Relaxed structures from a DFT study of an O vacancy holding one H in amorphous In-Ga-Zn oxide (In:Ga:Zn = 3:1:2)

They can include metastable forms and reference structures, such as a clean host or a free molecule. Learned potentials proposed many of the starting structures, and made any amorphous part.

A periodic cell (Ga12HIn36O95Zn24, charge +1), relaxed in r2SCAN:
168
Lattice="13.0138 0 0 0 13.0138 0 0 0 13.0138" pbc="T T T"
O 2.29 0.954 0.028
O 12.011 2.736 0.097
In 8.561 4.306 0.242
O 10.778 0.108 0.425
O 3.321 3.431 0.371
In 5.332 4.312 0.41
O 4.921 9.472 0.373
O 7.619 13.005 0.495
O 1.914 8.123 0.666
Zn 10.407 9.144 0.675
O 4.764 12.652 0.707
In 1.37 10.108 0.969
O 6.966 3.105 1.198
Zn 11.975 11.832 1.282
Ga 9.256 12.638 1.288
O 12.372 5.034 1.389
In 1.047 6.348 1.385
O 9.667 10.809 1.429
Zn 10.737 6.071 1.469
Zn 3.07 0.043 1.581
O 7.39 8.28 1.733
O 4.662 7.107 1.802
Ga 12.324 3.206 1.852
O 12.481 10.005 1.948
Zn 6.235 12.695 1.925
O 9.096 5.183 2.18
O 10.38 7.795 2.225
O 2.566 11.248 2.247
In 5.478 8.978 2.269
Zn 8.253 10.018 2.341
In 2.766 3.292 2.387
O 0.841 2.567 2.526
O 4.859 4.271 2.597
O 2.43 5.331 2.561
O 6.504 10.897 2.681
O 12.556 12.806 2.92
O 10.964 2.751 2.991
O 9.253 0.195 3.067
O 3.155 1.289 3.138
O 0.398 7.009 3.247
In 8.403 7.16 3.209
In 6.362 3.028 3.316
Ga 4.754 6.035 3.285
In 12.096 8.545 3.372
O 6.194 0.867 3.474
Zn 1.121 0.938 3.567
In 11.08 0.875 3.904
In 9.733 4.149 3.967
O 6.452 6.432 4.016
O 8.244 9.183 4.132
O 4.55 9.342 4.08
In 2.85 10.744 4.25
Zn 12.85 11.43 4.31
O 8.078 2.959 4.416
O 0.765 9.714 4.423
In 1.718 6.002 4.492
In 8.021 0.742 4.71
In 4.446 0.843 4.838
O 3.76 6.479 4.787
In 6.352 10.558 4.755
O 9.012 6.003 4.87
O 1.537 12.347 4.905
O 11.443 4.734 5.149
O 11.053 8.381 5.138
O 5.062 2.856 5.19
O 1.624 4.074 5.201
O 11.1 11.705 5.233
O 0.001 1.459 5.282
In 9.712 10.078 5.326
O 4.53 11.802 5.322
O 8.001 11.634 5.537
O 9.891 1.421 5.712
Zn 7.2 5.933 5.726
Zn 3.267 3.397 5.942
In 4.425 8.129 5.897
In 12.8 3.41 6.024
In 10.614 6.476 6.114
Ga 1.024 9.08 6.125
O 1.258 7.247 6.217
O 2.851 9.648 6.207
O 2.963 1.443 6.287
Ga 1.323 0.51 6.389
O 6.763 0.812 6.407
O 6.162 9.317 6.421
In 10.764 12.971 6.908
O 6.637 4.583 7.005
In 6.128 2.601 7.15
Zn 9.649 2.801 7.244
O 9.356 9.338 7.195
O 7.669 6.91 7.404
O 12.93 9.643 7.435
In 3.811 11.215 7.369
O 9.835 4.821 7.537
Ga 7.627 8.71 7.476
In 7.302 12.084 7.539
O 3.644 4.271 7.614
O 12.647 0.158 7.694
O 11.558 2.599 7.748
O 0.261 4.729 7.731
Ga 0.5 6.583 7.738
O 11.734 7.014 7.81
O 4.565 7.339 7.812
O 2.151 12.418 7.763
Zn 5.068 5.514 7.863
O 9.232 12.384 8.112
Zn 11.042 8.966 8.266
O 1.348 2.191 8.424
O 5.451 11.954 8.404
In 0.314 11.379 8.457
Zn 3.049 1.193 8.61
O 8.175 2.772 8.584
In 7.98 5.146 8.647
O 4.95 1.912 8.739
In 2.032 4.141 8.846
In 11.434 4.66 8.867
O 7.204 9.771 8.956
O 3.543 9.874 9.016
Ga 12.674 1.764 9.106
O 1.745 6.394 9.149
Zn 3.234 7.656 9.097
O 11.495 10.765 9.506
O 5.95 4.988 9.62
O 9.954 8.203 9.698
Zn 9.973 11.982 9.875
Zn 5.287 0.2 9.954
In 5.41 9.562 10.025
Zn 5.024 3.341 10.068
O 10.076 0.916 10.219
Ga 8.479 1.855 10.185
H 8.854 5.549 10.162
O 1.254 11.206 10.22
O 12.054 3.234 10.306
O 12.036 5.955 10.478
O 3.398 0.631 10.589
O 7.083 0.696 10.637
O 12.887 0.654 10.613
O 2.999 3.486 10.618
O 0.946 8.73 10.582
In 8.431 9.209 10.63
Ga 2.456 9.815 10.626
Zn 0.726 6.919 10.875
O 3.714 8.337 10.919
Zn 5.973 6.224 11.049
O 6.575 8.082 11.129
In 12.45 10.066 11.23
O 8.938 11.1 11.221
O 5.629 11.295 11.239
In 10.488 7.113 11.346
In 1.552 12.737 11.567
Zn 7.416 12.086 11.714
In 11.284 1.317 11.834
O 5.31 2.604 11.918
O 8.607 2.715 11.869
Ga 3.479 1.991 12.006
Zn 2.712 4.764 12.029
In 12.212 4.495 12.07
O 4.336 5.825 12.191
O 2.78 10.802 12.249
O 1.054 5.636 12.322
O 9.052 8.234 12.442
O 11.739 8.515 12.396
Zn 6.989 1.738 12.637
O 10.298 5.403 12.615
O 6.978 5.6 12.743
Ga 4.542 11.145 12.739
O 0.156 11.408 12.743
In 3.826 7.723 12.942
Zn 7.36 7.526 12.99

A periodic cell (Ga12HIn36O95Zn24, charge +1), relaxed in HSE06:
168
Lattice="13.0138 0 0 0 13.0138 0 0 0 13.0138" pbc="T T T"
O 2.293 0.947 0.007
Zn 7.359 7.524 0.003
O 12 2.752 0.075
In 8.551 4.316 0.253
O 10.79 0.097 0.441
O 3.319 3.422 0.359
In 5.323 4.301 0.41
O 4.904 9.473 0.392
O 7.624 12.997 0.502
O 1.918 8.121 0.665
Zn 10.385 9.137 0.677
O 4.765 12.629 0.726
In 1.373 10.096 0.981
O 6.943 3.108 1.201
Zn 11.986 11.819 1.296
Ga 9.259 12.633 1.289
O 12.367 5.049 1.37
In 1.039 6.351 1.369
O 9.654 10.808 1.431
Zn 10.724 6.077 1.46
Zn 3.061 0.027 1.564
Ga 12.316 3.225 1.828
O 4.659 7.129 1.819
O 7.383 8.281 1.761
Zn 6.242 12.681 1.935
O 12.502 10.006 1.98
O 9.093 5.19 2.174
O 10.383 7.798 2.234
In 2.739 3.293 2.35
In 5.474 8.991 2.279
O 2.546 11.241 2.26
Zn 8.251 10.021 2.368
O 0.824 2.574 2.502
O 2.395 5.315 2.536
O 4.85 4.276 2.593
O 6.502 10.89 2.71
O 12.53 12.818 2.938
O 10.955 2.775 2.962
O 9.25 0.209 3.062
O 3.124 1.3 3.104
O 0.406 7.019 3.229
In 8.408 7.174 3.228
In 6.34 3.014 3.297
Ga 4.787 6.04 3.281
In 12.099 8.538 3.381
O 6.176 0.865 3.486
Zn 1.092 0.957 3.575
In 11.065 0.913 3.871
In 9.719 4.152 3.948
O 6.472 6.413 4.019
O 8.265 9.186 4.147
O 4.539 9.364 4.08
In 2.836 10.747 4.262
Zn 12.835 11.43 4.317
O 8.07 2.962 4.357
O 0.768 9.715 4.443
In 1.729 6.016 4.463
In 8.026 0.769 4.696
In 4.378 0.842 4.783
O 3.76 6.5 4.752
In 6.335 10.573 4.776
O 9.026 6.001 4.863
O 1.527 12.344 4.904
O 11.42 4.707 5.146
O 11.049 8.36 5.134
O 5.024 2.832 5.163
O 1.591 4.112 5.202
O 13.008 1.47 5.28
O 11.09 11.66 5.255
O 4.521 11.824 5.324
In 9.71 10.058 5.355
O 7.968 11.656 5.533
O 9.915 1.423 5.684
Zn 7.219 5.91 5.732
Zn 3.218 3.394 5.928
In 4.411 8.136 5.882
In 12.787 3.41 6.017
In 10.63 6.454 6.099
Ga 1.038 9.083 6.135
O 2.928 1.446 6.239
O 1.266 7.249 6.2
O 2.863 9.663 6.219
Ga 1.313 0.493 6.391
O 6.892 0.918 6.445
O 6.157 9.286 6.394
In 10.805 12.988 6.87
O 6.641 4.552 7.008
In 6.02 2.617 7.106
O 9.331 9.317 7.206
Zn 9.659 2.79 7.286
O 7.637 6.884 7.413
In 3.843 11.217 7.385
O 9.856 4.829 7.549
Ga 7.601 8.684 7.476
O 12.959 9.636 7.455
In 7.349 12.184 7.515
O 3.661 4.25 7.599
O 12.686 0.131 7.659
O 11.573 2.571 7.746
O 0.268 4.718 7.727
Ga 0.514 6.568 7.71
O 11.751 7 7.783
O 4.517 7.319 7.772
O 2.187 12.415 7.764
Zn 5.08 5.517 7.863
O 9.285 12.398 8.085
Zn 11.037 8.947 8.268
O 1.362 2.199 8.439
O 5.507 11.984 8.359
In 0.327 11.372 8.462
Zn 3.03 1.167 8.64
O 4.936 1.908 8.727
O 8.243 2.811 8.661
In 7.983 5.118 8.651
In 2.051 4.141 8.829
In 11.447 4.683 8.861
O 7.167 9.672 8.985
O 3.579 9.888 9.039
Ga 12.691 1.8 9.122
O 1.746 6.389 9.13
Zn 3.235 7.666 9.093
O 11.525 10.769 9.525
O 5.941 4.99 9.621
O 9.97 8.205 9.72
Zn 5.313 0.203 9.937
Zn 9.981 11.973 9.865
Zn 5.025 3.335 10.063
In 5.413 9.531 10.077
Ga 8.505 1.873 10.234
H 8.815 5.577 10.165
O 1.272 11.212 10.215
O 10.075 0.899 10.287
O 12.074 3.268 10.285
O 12.023 5.968 10.476
O 3.413 0.625 10.594
O 12.906 0.677 10.618
O 2.996 3.495 10.607
O 0.962 8.736 10.598
In 8.422 9.177 10.629
Ga 2.468 9.82 10.631
O 7.092 0.714 10.656
Zn 0.727 6.915 10.851
O 3.713 8.33 10.926
Zn 5.984 6.202 11.07
O 6.566 8.066 11.182
In 12.467 10.058 11.233
O 8.909 11.076 11.174
O 5.63 11.28 11.246
In 10.495 7.124 11.36
In 1.559 12.726 11.566
Zn 7.422 12.088 11.708
In 11.316 1.286 11.859
O 5.299 2.607 11.917
O 8.601 2.729 11.91
Ga 3.477 1.992 11.991
Zn 2.713 4.763 12.026
In 12.199 4.506 12.054
O 4.332 5.828 12.22
O 2.785 10.802 12.249
O 1.046 5.631 12.311
O 9.048 8.223 12.442
O 11.73 8.534 12.396
Zn 6.988 1.742 12.646
O 10.291 5.407 12.605
Ga 4.544 11.141 12.741
O 0.17 11.39 12.746
O 6.968 5.591 12.769
In 3.83 7.724 12.955

A periodic cell (Ga12In36O96Zn24), relaxed in r2SCAN:
168
Lattice="13.0138 0 0 0 13.0138 0 0 0 13.0138" pbc="T T T"
O 2.255 0.932 0.03
O 12.113 2.753 0.069
O 3.317 3.426 0.339
In 8.579 4.308 0.259
O 4.98 9.445 0.35
O 10.735 0.115 0.386
In 5.345 4.309 0.391
O 7.587 12.981 0.475
O 1.925 8.123 0.688
Zn 10.35 9.074 0.703
O 4.753 12.634 0.701
In 1.323 10.091 0.937
O 6.955 3.092 1.197
Zn 11.961 11.842 1.199
Ga 9.229 12.615 1.256
O 12.404 5.052 1.411
In 1.07 6.358 1.407
O 9.642 10.781 1.385
Zn 10.757 6.077 1.513
Zn 3.037 12.991 1.56
O 7.397 8.28 1.734
Ga 12.322 3.223 1.843
O 4.636 7.107 1.803
Zn 6.218 12.674 1.922
O 12.519 10.116 2.106
O 9.075 5.199 2.193
O 2.577 11.178 2.231
In 2.769 3.288 2.342
O 10.364 7.795 2.286
In 5.476 8.967 2.273
Zn 8.263 10.021 2.384
O 0.837 2.634 2.561
O 4.848 4.273 2.572
O 2.437 5.327 2.612
O 6.501 10.882 2.69
O 12.553 12.863 2.799
O 10.897 2.738 2.88
O 9.225 0.174 3.026
O 3.146 1.285 3.053
In 8.375 7.15 3.215
In 6.319 3 3.296
Ga 4.676 6.027 3.283
O 0.389 7.021 3.255
In 12.082 8.547 3.419
O 6.164 0.841 3.475
Zn 1.093 0.961 3.525
In 11.071 0.871 3.841
In 9.709 4.108 3.947
O 6.379 6.48 4.023
O 4.549 9.321 4.087
Zn 12.824 11.395 4.124
O 8.254 9.183 4.164
In 2.822 10.689 4.252
O 8.033 2.956 4.378
In 1.647 5.981 4.53
O 0.75 9.683 4.493
In 8.023 0.744 4.683
In 4.356 0.821 4.771
O 8.971 5.965 4.845
O 3.7 6.464 4.801
In 6.338 10.565 4.769
O 1.531 12.329 4.763
O 11.454 4.695 5.079
O 11.097 11.719 5.137
O 12.916 1.448 5.187
O 4.999 2.831 5.156
O 11.043 8.357 5.194
O 1.527 4.114 5.34
O 4.53 11.79 5.304
In 9.721 10.115 5.363
O 7.989 11.633 5.532
O 9.87 1.442 5.631
Zn 7.162 5.916 5.695
Zn 3.203 3.394 5.937
In 4.428 8.093 5.89
O 2.834 1.475 6.11
In 12.721 3.345 6.09
In 10.596 6.398 6.063
Ga 1.011 9.044 6.182
O 2.849 9.604 6.226
Ga 1.321 0.396 6.297
O 1.15 7.198 6.257
O 6.844 0.867 6.423
O 6.139 9.313 6.436
In 10.932 0.095 6.845
O 6.577 4.57 6.954
In 6.034 2.598 7.1
O 9.361 9.322 7.233
Zn 9.633 2.735 7.255
O 9.826 4.7 7.381
O 7.701 6.89 7.36
Ga 7.614 8.688 7.448
In 3.925 11.159 7.374
O 12.864 12.917 7.404
In 7.414 12.18 7.54
O 3.615 4.257 7.618
O 12.952 9.557 7.553
O 11.512 2.212 7.705
O 2.341 12.436 7.682
O 0.082 4.668 7.846
Ga 0.409 6.512 7.78
O 11.622 6.947 7.835
O 4.573 7.302 7.807
Zn 5.051 5.483 7.878
O 9.378 12.405 8.016
Zn 11.088 8.908 8.17
O 5.575 11.928 8.403
O 1.313 2.197 8.481
In 0.434 11.335 8.518
O 8.154 2.803 8.609
In 7.99 5.091 8.563
Zn 2.958 1.101 8.684
O 4.89 1.888 8.694
In 1.983 4.155 8.835
In 11.155 4.927 9.033
Zn 3.207 7.694 9.047
O 7.247 9.659 8.99
O 3.623 9.793 8.989
O 1.713 6.422 9.141
Ga 12.634 1.937 9.217
O 6.023 4.943 9.608
O 11.682 11.104 9.636
Zn 10.032 12.078 9.835
Zn 5.278 0.198 9.917
Zn 5.007 3.307 10.037
O 9.375 5.665 9.991
O 10.468 8.687 10.011
In 5.439 9.504 10.054
O 1.656 11.398 10.085
O 10.042 0.987 10.216
Ga 8.45 1.905 10.208
O 11.916 3.35 10.282
O 3.434 0.648 10.625
O 7.059 0.723 10.626
O 3.005 3.503 10.587
O 12.145 6.063 10.578
O 0.888 8.867 10.598
In 8.525 9.248 10.605
O 12.862 0.775 10.657
Ga 2.462 9.853 10.657
Zn 0.779 7.033 10.941
O 3.648 8.327 10.932
Zn 6.022 6.181 11.037
O 6.595 8.043 11.126
O 8.941 11.171 11.147
In 12.129 9.859 11.209
O 5.615 11.267 11.233
In 10.399 7.007 11.336
In 1.445 12.723 11.601
Zn 7.392 12.093 11.675
In 11.198 1.402 11.851
O 5.313 2.616 11.909
O 8.632 2.684 11.925
Ga 3.474 1.972 12.01
Zn 2.745 4.777 11.988
In 12.265 4.552 12.089
O 4.373 5.829 12.177
O 2.762 10.766 12.327
O 1.129 5.679 12.35
O 9.027 8.237 12.402
Zn 6.976 1.73 12.649
O 11.754 8.356 12.588
O 0.072 11.291 12.65
O 10.338 5.363 12.711
Ga 4.536 11.12 12.744
O 7 5.598 12.751
In 3.826 7.721 12.939
Zn 7.326 7.551 12.978

A periodic cell (Ga12HIn36O95Zn24, charge -1), relaxed in r2SCAN:
168
Lattice="13.0138 0 0 0 13.0138 0 0 0 13.0138" pbc="T T T"
O 2.122 0.754 0.082
In 8.532 4.322 0.275
O 3.295 3.185 0.429
O 10.833 0.058 0.533
In 5.269 4.238 0.471
O 1.954 8.109 0.539
O 4.634 9.632 0.507
O 7.593 12.964 0.509
O 4.639 12.87 0.579
Zn 10.301 9.035 0.691
In 1.381 10.037 0.926
In 0.997 6.398 1.213
O 6.921 3.093 1.284
O 12.367 5.039 1.285
O 9.558 10.732 1.321
Zn 12.101 11.791 1.318
Ga 9.242 12.568 1.267
Zn 10.744 6.099 1.404
Ga 12.326 3.22 1.723
O 7.365 8.348 1.724
Zn 2.844 12.973 1.685
O 4.682 7.16 1.77
O 12.462 9.943 1.899
Zn 6.12 12.758 1.885
O 9.072 5.244 2.108
O 10.301 7.789 2.261
In 5.421 9.044 2.265
O 2.525 11.169 2.3
In 2.653 3.316 2.428
O 2.353 5.372 2.415
Zn 8.187 10.079 2.393
O 0.736 2.556 2.606
O 4.767 4.31 2.646
O 10.835 2.754 2.695
O 6.434 10.975 2.669
O 12.66 12.789 2.921
O 9.248 0.156 3.022
O 3.182 1.297 3.048
O 0.32 7.1 3.082
Ga 4.708 6.099 3.248
In 8.347 7.217 3.202
In 6.256 3.053 3.353
In 12.012 8.6 3.431
O 6.15 0.891 3.459
In 11.094 0.925 3.699
In 9.698 4.12 3.831
Zn 1.192 1.061 3.901
O 6.359 6.555 4.048
O 4.556 9.382 4.124
O 8.181 9.278 4.193
O 8.015 3.017 4.348
In 1.626 6.108 4.332
In 2.83 10.775 4.344
Zn 12.858 11.513 4.421
O 0.702 9.739 4.466
In 8.036 0.828 4.635
O 8.914 5.916 4.718
O 3.65 6.554 4.694
In 4.404 0.896 4.83
In 6.347 10.624 4.775
O 1.579 4.167 4.985
O 11.366 4.782 4.986
O 1.535 12.322 5.097
O 12.595 1.5 5.185
O 10.883 8.446 5.181
O 11.101 11.795 5.232
O 5.034 2.887 5.277
O 4.573 11.85 5.312
In 9.675 10.234 5.415
O 8.005 11.735 5.482
O 9.833 1.567 5.606
O 2.548 1.654 5.612
Zn 7.167 5.879 5.67
In 12.769 3.481 5.777
Zn 3.184 3.497 5.9
In 4.398 8.116 5.872
In 10.359 6.403 6.107
O 1.13 7.257 6.118
Ga 1.013 9.099 6.154
O 6.783 0.94 6.346
O 2.84 9.655 6.276
O 6.077 9.43 6.521
In 11.176 0.372 6.72
Ga 1.663 0.451 6.693
O 6.647 4.715 7.085
O 8.113 7.026 7.059
In 6.223 2.692 7.241
Zn 9.561 2.762 7.211
Ga 7.581 8.726 7.434
O 9.232 9.643 7.387
O 12.826 9.597 7.437
In 4.203 11.135 7.443
O 0.108 4.667 7.532
O 9.82 4.706 7.451
In 7.62 12.413 7.481
O 3.43 4.336 7.571
Ga 0.35 6.515 7.6
O 0.031 12.963 7.561
O 11.59 6.981 7.687
O 4.594 7.246 7.734
O 3.013 12.766 7.725
O 11.566 2.292 7.854
O 9.586 12.653 7.925
Zn 4.965 5.383 7.957
Zn 11.007 8.834 8.015
O 1.535 2.008 8.225
O 5.924 11.848 8.47
O 8.127 2.65 8.551
In 0.171 11.224 8.614
In 8.081 5.447 8.732
O 5.052 1.918 8.792
In 1.838 4.119 8.877
In 11.378 4.465 8.902
Zn 3.174 1.258 9.024
O 1.603 6.464 8.993
Zn 3.215 7.586 8.965
O 3.762 9.789 9.01
Ga 12.919 1.8 9.115
O 7.136 8.957 9.222
O 5.878 4.904 9.662
O 1.736 11.411 9.832
Zn 10.021 12.252 9.755
Zn 5.463 0.181 9.874
O 10.57 8.659 9.92
O 11.602 11.186 9.878
O 0.038 3.5 10.032
Ga 8.504 1.981 10.24
Zn 4.965 3.277 10.216
H 10.388 3.798 10.255
In 5.389 9.349 10.257
O 10.113 1.083 10.353
O 12.019 6.017 10.38
O 3.018 3.454 10.458
O 0.763 8.903 10.482
In 8.708 9.372 10.455
Ga 2.402 9.812 10.518
O 12.967 0.697 10.601
O 7.164 0.722 10.674
O 3.634 0.51 10.816
Zn 0.726 7.003 10.756
O 3.385 8.2 10.844
O 8.946 11.272 11.035
Zn 5.861 6.035 11.134
In 10.346 6.973 11.221
In 12.092 9.811 11.318
O 5.681 11.179 11.314
In 1.528 12.597 11.519
O 5.904 7.891 11.678
Zn 7.397 12.09 11.713
In 11.393 1.148 11.917
O 8.511 2.765 11.935
In 12.261 4.512 11.887
O 5.336 2.516 12.041
Zn 2.638 4.48 12.01
O 1.088 5.634 12.185
O 8.905 8.246 12.219
O 2.716 10.8 12.168
O 4.2 5.641 12.298
Ga 3.724 1.541 12.427
O 11.633 8.213 12.55
O 10.289 5.362 12.577
O 0.097 11.262 12.637
Zn 7.023 1.728 12.708
Ga 4.45 11.245 12.698
O 6.927 5.559 12.809
In 3.922 7.685 12.844
O 12.125 2.748 12.943
Zn 7.297 7.51 13.003

A periodic cell (Ga12HIn36O95Zn24, charge -1), relaxed in HSE06:
168
Lattice="13.0138 0 0 0 13.0138 0 0 0 13.0138" pbc="T T T"
In 8.486 4.337 0.274
O 3.208 3.338 0.431
O 10.849 0.042 0.533
In 5.225 4.26 0.475
O 4.635 9.582 0.542
O 7.622 12.982 0.524
O 1.955 8.122 0.576
Zn 10.212 9.014 0.647
O 4.716 12.693 0.695
In 1.419 10.06 0.955
In 0.969 6.423 1.232
O 6.864 3.109 1.275
O 12.346 5.06 1.282
O 9.563 10.736 1.33
Zn 12.109 11.782 1.328
Ga 9.259 12.576 1.278
Zn 10.713 6.103 1.386
Zn 2.983 0.04 1.572
Ga 12.311 3.245 1.719
O 7.391 8.337 1.742
O 4.71 7.15 1.783
O 12.518 9.964 1.944
Zn 6.181 12.709 1.927
O 9.064 5.23 2.103
O 10.298 7.798 2.247
In 5.451 9.024 2.286
O 2.505 11.248 2.292
In 2.633 3.354 2.435
O 2.332 5.401 2.409
Zn 8.225 10.063 2.435
O 0.717 2.609 2.621
O 10.84 2.756 2.703
O 4.758 4.305 2.667
O 6.477 10.929 2.715
O 12.626 12.815 2.934
O 9.266 0.161 3.036
O 3.15 1.336 3.033
O 0.316 7.096 3.111
In 8.368 7.214 3.223
In 6.247 3.033 3.342
Ga 4.765 6.095 3.258
In 12.014 8.599 3.416
O 6.153 0.886 3.481
In 11.09 0.951 3.732
Zn 1.167 1.022 3.806
In 9.692 4.114 3.815
O 6.416 6.507 4.041
O 4.558 9.392 4.12
O 8.213 9.251 4.221
O 8.02 3.006 4.307
In 1.684 6.148 4.32
In 2.834 10.789 4.312
Zn 12.845 11.497 4.403
O 0.72 9.734 4.481
In 8.047 0.83 4.635
O 8.961 5.911 4.723
O 3.697 6.579 4.685
In 4.369 0.904 4.793
In 6.343 10.631 4.795
O 1.657 4.212 4.984
O 11.384 4.754 4.953
O 1.533 12.334 5.024
O 12.621 1.519 5.199
O 10.905 8.432 5.16
O 5.045 2.86 5.293
O 11.102 11.769 5.256
O 4.572 11.866 5.298
In 9.688 10.213 5.426
O 8.002 11.719 5.495
O 9.852 1.55 5.61
O 2.565 1.651 5.649
In 12.846 3.503 5.681
Zn 7.208 5.851 5.683
In 4.376 8.146 5.877
Zn 3.208 3.482 5.963
In 10.428 6.358 6.081
O 1.187 7.25 6.136
Ga 1.026 9.093 6.161
O 2.85 9.675 6.26
O 6.869 0.964 6.363
O 6.074 9.419 6.513
Ga 1.621 0.41 6.617
In 11.163 0.348 6.738
O 6.656 4.695 7.101
O 8.089 7.015 7.064
In 6.255 2.682 7.244
Zn 9.575 2.732 7.262
Ga 7.584 8.717 7.421
O 9.245 9.605 7.372
O 12.854 9.595 7.449
In 4.208 11.125 7.435
O 0.116 4.6 7.505
O 9.853 4.691 7.453
In 7.631 12.416 7.479
O 0.025 12.918 7.519
Ga 0.396 6.441 7.576
O 11.649 6.957 7.635
O 3.43 4.284 7.674
O 4.53 7.233 7.707
O 2.935 12.681 7.664
Zn 4.975 5.391 7.935
O 9.587 12.621 7.944
O 11.518 2.209 7.95
Zn 11.038 8.796 8.002
O 1.524 1.985 8.261
O 5.911 11.895 8.437
O 8.131 2.594 8.576
In 0.172 11.221 8.621
O 5.041 1.931 8.761
In 8.132 5.503 8.752
Zn 3.191 1.162 8.895
In 1.837 4.037 8.94
In 11.39 4.422 8.892
O 1.6 6.386 9.012
Zn 3.207 7.539 9
O 3.783 9.803 9.018
Ga 12.916 1.78 9.144
O 7.134 8.984 9.201
O 5.82 4.943 9.664
O 1.719 11.392 9.849
Zn 10.035 12.253 9.782
Zn 5.449 0.19 9.896
O 10.558 8.64 9.891
O 11.619 11.178 9.9
O 0.054 3.501 10.044
Zn 4.981 3.296 10.166
In 5.399 9.354 10.249
Ga 8.482 1.974 10.282
H 10.442 3.767 10.295
O 11.971 6 10.356
In 8.717 9.373 10.413
O 10.069 1.056 10.454
O 0.769 8.901 10.475
Ga 2.415 9.807 10.521
O 12.976 0.688 10.629
O 3.598 0.541 10.726
O 7.115 0.744 10.736
O 2.976 3.343 10.652
Zn 0.659 7.006 10.715
O 3.386 8.199 10.845
O 8.909 11.258 11.004
Zn 5.874 6.054 11.143
In 10.31 6.97 11.186
In 12.129 9.822 11.333
O 5.695 11.148 11.324
In 1.574 12.584 11.522
O 5.903 7.915 11.665
Zn 7.397 12.094 11.742
In 11.42 1.141 11.942
O 8.422 2.811 11.935
In 12.204 4.529 11.884
O 5.251 2.591 12.023
Zn 2.595 4.648 12.044
Ga 3.446 1.919 12.079
O 1.003 5.692 12.19
O 8.877 8.245 12.176
O 2.751 10.791 12.164
O 4.198 5.698 12.294
O 11.587 8.245 12.519
O 10.249 5.383 12.564
Zn 6.926 1.742 12.697
Ga 4.488 11.191 12.726
O 0.142 11.257 12.654
O 6.895 5.577 12.832
O 12.1 2.773 12.941
In 3.917 7.705 12.862
O 2.175 0.855 12.996
Zn 7.275 7.532 13.006
